Relaxed structures from a DFT study of the Σ7 (21-30) twin boundary in WC-type TaN

They can include metastable forms and reference structures, such as a clean host or a free molecule. Learned potentials proposed many of the starting structures, and made any amorphous part.

One form of the boundary (TaN), relaxed in r2SCAN:
{"group": "Pmn2_1", "cell": {"a": 2.885, "b": 7.769, "c": 25.343}, "sites": [["N", "2a", 0, 0.0583, 0.8443], ["N", "2a", 0, 0.2082, 0.1454], ["N", "2a", 0, 0.2715, 0.0301], ["N", "2a", 0, 0.3433, 0.916], ["N", "2a", 0, 0.4198, 0.8083], ["N", "2a", 0, 0.4993, 0.2189], ["N", "2a", 0, 0.5548, 0.1065], ["N", "2a", 0, 0.6275, 0.9918], ["N", "2a", 0, 0.6975, 0.8766], ["N", "2a", 0, 0.7868, 0.7659], ["N", "2a", 0, 0.839, 0.179], ["N", "2a", 0, 0.9147, 0.0673], ["N", "2a", 0, 0.9853, 0.9549], ["Ta", "2a", 0, 0.0241, 0.2845], ["Ta", "2a", 0, 0.0891, 0.3924], ["Ta", "2a", 0, 0.1584, 0.5047], ["Ta", "2a", 0, 0.2314, 0.617], ["Ta", "2a", 0, 0.298, 0.7338], ["Ta", "2a", 0, 0.3771, 0.3077], ["Ta", "2a", 0, 0.4431, 0.4276], ["Ta", "2a", 0, 0.5155, 0.5426], ["Ta", "2a", 0, 0.5793, 0.66], ["Ta", "2a", 0, 0.7245, 0.3517], ["Ta", "2a", 0, 0.7993, 0.4666], ["Ta", "2a", 0, 0.8698, 0.5804], ["Ta", "2a", 0, 0.9497, 0.6906]]}

One form of the boundary (TaN), relaxed in r2SCAN:
{"group": "Pmn2_1", "cell": {"a": 2.885, "b": 7.769, "c": 25.493}, "sites": [["N", "2a", 0, 0.0223, 0.1367], ["N", "2a", 0, 0.1333, 0.0244], ["N", "2a", 0, 0.2028, 0.9093], ["N", "2a", 0, 0.2908, 0.7993], ["N", "2a", 0, 0.3493, 0.2258], ["N", "2a", 0, 0.4425, 0.0914], ["N", "2a", 0, 0.4906, 0.9861], ["N", "2a", 0, 0.5635, 0.8769], ["N", "2a", 0, 0.7044, 0.1776], ["N", "2a", 0, 0.7765, 0.0611], ["N", "2a", 0, 0.8494, 0.9481], ["N", "2a", 0, 0.9264, 0.8408], ["N", "2a", 0, 0.996, 0.2495], ["Ta", "2a", 0, 0.0133, 0.5752], ["Ta", "2a", 0, 0.081, 0.6902], ["Ta", "2a", 0, 0.2191, 0.3842], ["Ta", "2a", 0, 0.2732, 0.1507], ["Ta", "2a", 0, 0.2935, 0.4982], ["Ta", "2a", 0, 0.3683, 0.6114], ["Ta", "2a", 0, 0.4504, 0.7243], ["Ta", "2a", 0, 0.5174, 0.3172], ["Ta", "2a", 0, 0.5834, 0.4245], ["Ta", "2a", 0, 0.6505, 0.5367], ["Ta", "2a", 0, 0.804, 0.7672], ["Ta", "2a", 0, 0.8691, 0.3416], ["Ta", "2a", 0, 0.9374, 0.4602]]}

One form of the boundary (TaN), relaxed in r2SCAN:
{"group": "Pmc2_1", "cell": {"a": 2.885, "b": 7.769, "c": 26.08}, "sites": [["N", "2a", 0, 0.487, 0.7064], ["N", "2b", 0.5, 0.0153, 0.3705], ["N", "2b", 0.5, 0.0929, 0.1576], ["N", "2b", 0.5, 0.0949, 0.4764], ["N", "2b", 0.5, 0.1665, 0.5868], ["N", "2b", 0.5, 0.1927, 0.0505], ["N", "2b", 0.5, 0.212, 0.6923], ["N", "2b", 0.5, 0.2613, 0.94], ["N", "2b", 0.5, 0.3359, 0.8363], ["N", "2b", 0.5, 0.3752, 0.2877], ["N", "2b", 0.5, 0.3786, 0.4035], ["N", "2b", 0.5, 0.4516, 0.5137], ["N", "2b", 0.5, 0.4909, 0.1186], ["Ta", "2a", 0, 0.021, 0.708], ["Ta", "2a", 0, 0.0492, 0.0994], ["Ta", "2a", 0, 0.1198, 0.989], ["Ta", "2a", 0, 0.1647, 0.4142], ["Ta", "2a", 0, 0.189, 0.8779], ["Ta", "2a", 0, 0.2365, 0.5258], ["Ta", "2a", 0, 0.3118, 0.6381], ["Ta", "2a", 0, 0.4065, 0.0639], ["Ta", "2a", 0, 0.4591, 0.342], ["Ta", "2a", 0, 0.4774, 0.9526], ["Ta", "2b", 0.5, 0.1259, 0.2988], ["Ta", "2b", 0.5, 0.3363, 0.1829], ["Ta", "2b", 0.5, 0.3643, 0.7571]]}

One form of the boundary (TaN), relaxed in r2SCAN:
{"group": "Pmn2_1", "cell": {"a": 2.885, "b": 7.769, "c": 25.819}, "sites": [["N", "2a", 0, 0.0579, 0.1472], ["N", "2a", 0, 0.1329, 0.0318], ["N", "2a", 0, 0.2022, 0.9188], ["N", "2a", 0, 0.2889, 0.81], ["N", "2a", 0, 0.3626, 0.2084], ["N", "2a", 0, 0.3878, 0.1047], ["N", "2a", 0, 0.4921, 0.9967], ["N", "2a", 0, 0.5646, 0.8888], ["N", "2a", 0, 0.6255, 0.7879], ["N", "2a", 0, 0.7309, 0.2005], ["N", "2a", 0, 0.798, 0.0634], ["N", "2a", 0, 0.8497, 0.9573], ["N", "2a", 0, 0.9207, 0.841], ["Ta", "2a", 0, 0.011, 0.5822], ["Ta", "2a", 0, 0.0714, 0.7008], ["Ta", "2a", 0, 0.178, 0.2784], ["Ta", "2a", 0, 0.2196, 0.3958], ["Ta", "2a", 0, 0.2913, 0.5083], ["Ta", "2a", 0, 0.4423, 0.7312], ["Ta", "2a", 0, 0.5132, 0.3284], ["Ta", "2a", 0, 0.5824, 0.4349], ["Ta", "2a", 0, 0.6386, 0.1244], ["Ta", "2a", 0, 0.6546, 0.5456], ["Ta", "2a", 0, 0.7234, 0.6559], ["Ta", "2a", 0, 0.8659, 0.3532], ["Ta", "2a", 0, 0.937, 0.469]]}

The boundary's supercell (104 N and 104 Ta atoms), relaxed in r2SCAN:
208
Lattice="5.7695 7.7693 0 -5.7695 7.7693 0 0 0 26.0802" pbc="T T T"
N -1.442 4.262 0.354
N 1.443 4.262 0.354
N -1.442 12.031 0.354
N 1.443 12.031 0.354
Ta -2.885 5.932 0.669
Ta 0 5.932 0.669
Ta 2.885 5.932 0.669
Ta 0 13.702 0.669
N -4.327 9.267 1.315
N -1.442 9.267 1.315
N 1.443 9.267 1.315
N 4.327 9.267 1.315
Ta 0 3.159 1.664
Ta -2.885 10.928 1.664
Ta 0 10.928 1.664
Ta 2.885 10.928 1.664
N -4.327 6.476 2.261
N -1.442 6.476 2.261
N 1.443 6.476 2.261
N 4.327 6.476 2.261
Ta 0 0.383 2.591
Ta -2.885 8.153 2.591
Ta 0 8.153 2.591
Ta 2.885 8.153 2.591
N -1.442 3.815 3.091
N 1.443 3.815 3.091
N -1.442 11.584 3.091
N 1.443 11.584 3.091
Ta -2.885 5.347 3.599
Ta 0 5.347 3.599
Ta 2.885 5.347 3.599
Ta 0 13.116 3.599
N -4.327 8.491 4.109
N -1.442 8.49 4.109
N 1.443 8.49 4.108
N 4.327 8.49 4.108
Ta -1.442 2.613 4.765
Ta 1.443 2.613 4.765
Ta -1.442 10.382 4.765
Ta 1.443 10.382 4.765
N -4.327 6.121 5.012
N -1.442 6.121 5.012
N 1.443 6.121 5.012
N 4.327 6.121 5.012
N -2.884 3.985 5.381
N 0 3.985 5.381
N 2.885 3.985 5.381
Ta -2.885 7.605 5.422
Ta 0 7.605 5.422
Ta 2.885 7.605 5.423
N 0 11.754 5.381
Ta 0 15.374 5.422
Ta -1.442 4.937 6.704
Ta 1.443 4.937 6.704
Ta -1.442 12.707 6.704
Ta 1.443 12.707 6.704
N -1.442 2.913 7.503
N 1.443 2.913 7.503
N -1.442 10.682 7.503
N 1.443 10.682 7.503
Ta -4.327 8.745 7.791
Ta -1.442 8.745 7.791
Ta 1.443 8.745 7.791
Ta 4.327 8.745 7.791
N -1.442 5.159 8.769
N 1.442 5.159 8.769
N -1.442 12.928 8.769
N 1.442 12.928 8.769
Ta 0 3.566 8.917
Ta -2.885 11.335 8.917
Ta 0 11.335 8.917
Ta 2.885 11.335 8.917
N -4.327 7.886 9.66
N -1.442 7.886 9.66
N 1.442 7.886 9.66
N 4.327 7.886 9.66
Ta -2.885 6.299 9.854
Ta 0 6.299 9.854
Ta 2.885 6.299 9.854
Ta 0 14.069 9.854
N -1.442 2.94 10.522
N 1.442 2.94 10.522
N -1.442 10.709 10.522
N 1.442 10.709 10.522
Ta 0 1.278 10.799
Ta -2.885 9.047 10.799
Ta 0 9.047 10.799
Ta 2.885 9.047 10.799
N -1.442 5.739 11.474
N 1.442 5.739 11.474
N -1.442 13.508 11.474
N 1.442 13.508 11.474
Ta -2.885 4.059 11.802
Ta 0 4.059 11.802
Ta 2.885 4.059 11.802
Ta 0 11.828 11.802
N -4.327 8.507 12.421
N -1.443 8.507 12.421
N 1.442 8.507 12.421
N 4.327 8.507 12.421
Ta -2.885 6.838 12.749
Ta 0 6.838 12.749
Ta 2.885 6.838 12.749
Ta 0 14.608 12.749
N -1.443 3.508 13.394
N 1.442 3.508 13.394
N -1.443 11.277 13.394
N 1.442 11.277 13.394
Ta 0 1.837 13.709
Ta -2.885 9.606 13.709
Ta 0 9.606 13.709
Ta 2.885 9.606 13.709
N -4.327 6.272 14.356
N -1.443 6.272 14.356
N 1.442 6.272 14.356
N 4.327 6.272 14.355
Ta -2.885 4.61 14.704
Ta 0 4.61 14.705
Ta 2.885 4.611 14.704
Ta 0 12.38 14.704
N -4.327 9.062 15.301
N -1.443 9.062 15.301
N 1.442 9.062 15.301
N 4.327 9.062 15.301
Ta -2.885 7.386 15.631
Ta 0 7.386 15.631
Ta 2.885 7.386 15.631
Ta 0 15.155 15.631
N -1.443 3.954 16.131
N 1.442 3.954 16.131
N -1.443 11.723 16.131
N 1.442 11.723 16.131
Ta 0 2.422 16.639
Ta -2.885 10.192 16.639
Ta 0 10.191 16.639
Ta 2.885 10.192 16.639
N -4.327 7.048 17.149
N -1.443 7.048 17.149
N 1.442 7.048 17.149
N 4.327 7.048 17.149
Ta -1.443 5.156 17.805
Ta 1.442 5.156 17.805
Ta -1.443 12.925 17.805
Ta 1.442 12.926 17.805
N -4.327 9.418 18.052
N -1.443 9.418 18.052
N 1.442 9.418 18.052
N 4.327 9.418 18.052
N 0 3.784 18.421
N -2.885 11.554 18.421
N 0 11.554 18.421
N 2.884 11.554 18.421
Ta 0 0.165 18.463
Ta -2.885 7.934 18.463
Ta 0 7.934 18.463
Ta 2.885 7.934 18.462
Ta -1.443 2.832 19.744
Ta 1.442 2.832 19.744
Ta -1.443 10.601 19.744
Ta 1.442 10.601 19.744
N -1.443 4.856 20.543
N 1.442 4.856 20.543
N -1.443 12.625 20.544
N 1.442 12.625 20.543
Ta -4.327 6.793 20.831
Ta -1.443 6.793 20.831
Ta 1.442 6.793 20.831
Ta 4.327 6.793 20.831
N -1.442 2.61 21.809
N 1.442 2.611 21.809
N -1.442 10.38 21.809
N 1.442 10.38 21.809
Ta -2.885 4.204 21.957
Ta 0 4.204 21.957
Ta 2.885 4.204 21.957
Ta 0 11.973 21.957
N -4.327 7.652 22.7
N -1.442 7.652 22.7
N 1.442 7.652 22.7
N 4.327 7.652 22.7
Ta 0 1.47 22.894
Ta -2.885 9.239 22.894
Ta 0 9.239 22.894
Ta 2.885 9.239 22.894
N -1.442 4.829 23.562
N 1.442 4.829 23.562
N -1.442 12.599 23.562
N 1.442 12.599 23.562
Ta -2.885 6.491 23.839
Ta 0 6.491 23.839
Ta 2.885 6.491 23.839
Ta 0 14.261 23.839
N -1.442 2.031 24.514
N 1.442 2.031 24.514
N -1.442 9.8 24.514
N 1.442 9.8 24.514
Ta 0 3.71 24.842
Ta -2.885 11.479 24.842
Ta 0 11.479 24.842
Ta 2.885 11.479 24.842
N -4.327 7.032 25.461
N -1.442 7.032 25.461
N 1.443 7.032 25.461
N 4.327 7.032 25.461
Ta 0 0.931 25.789
Ta -2.885 8.7 25.789
Ta 0 8.7 25.789
Ta 2.885 8.7 25.789

The cleaved cell (26 N and 26 Ta atoms, net moment 0.8 μB), relaxed in r2SCAN:
52
Lattice="2.8847 0 0 0 7.7693 0 0 0 39.0802" pbc="T T F"
N 1.444 2.672 7.001
Ta 1.444 0.819 7.196
N 1.444 5.182 8.113
Ta 0.002 3.581 8.193
N 1.444 0.133 9.049
Ta 0.002 6.255 9.194
N 1.444 2.968 9.838
Ta 0.002 1.298 10.146
N 1.444 5.741 10.837
Ta 0.002 4.074 11.136
N 1.444 0.754 11.769
Ta 0.002 6.853 12.098
N 1.444 3.522 12.736
Ta 0.002 1.852 13.051
N 1.444 6.286 13.702
Ta 0.002 4.621 14.047
N 1.444 1.307 14.645
Ta 0.002 7.4 14.976
N 1.444 3.967 15.474
Ta 0.002 2.435 15.983
N 1.444 7.061 16.494
Ta 1.444 5.169 17.15
N 1.444 1.661 17.396
Ta 0.002 0.177 17.81
N 0.002 3.797 17.767
Ta 1.444 2.842 19.087
N 1.444 4.866 19.891
Ta 1.444 6.804 20.176
N 1.444 2.619 21.155
Ta 0.002 4.213 21.302
N 1.444 7.662 22.047
Ta 0.002 1.479 22.24
N 1.444 4.838 22.909
Ta 0.002 6.501 23.183
N 1.444 2.041 23.864
Ta 0.002 3.718 24.191
N 1.444 7.046 24.807
Ta 0.002 0.946 25.143
N 1.444 4.266 25.785
Ta 0.002 5.942 26.081
N 1.444 1.519 26.756
Ta 0.002 3.17 27.102
N 1.444 6.494 27.662
Ta 0.002 0.401 28.039
N 1.444 3.822 28.586
Ta 0.002 5.396 28.944
N 1.444 0.742 29.554
Ta 1.444 2.62 30.276
N 1.444 6.072 30.338
Ta 0.002 7.56 30.84
N 0.002 3.845 31.247
Ta 1.444 5.168 32.079
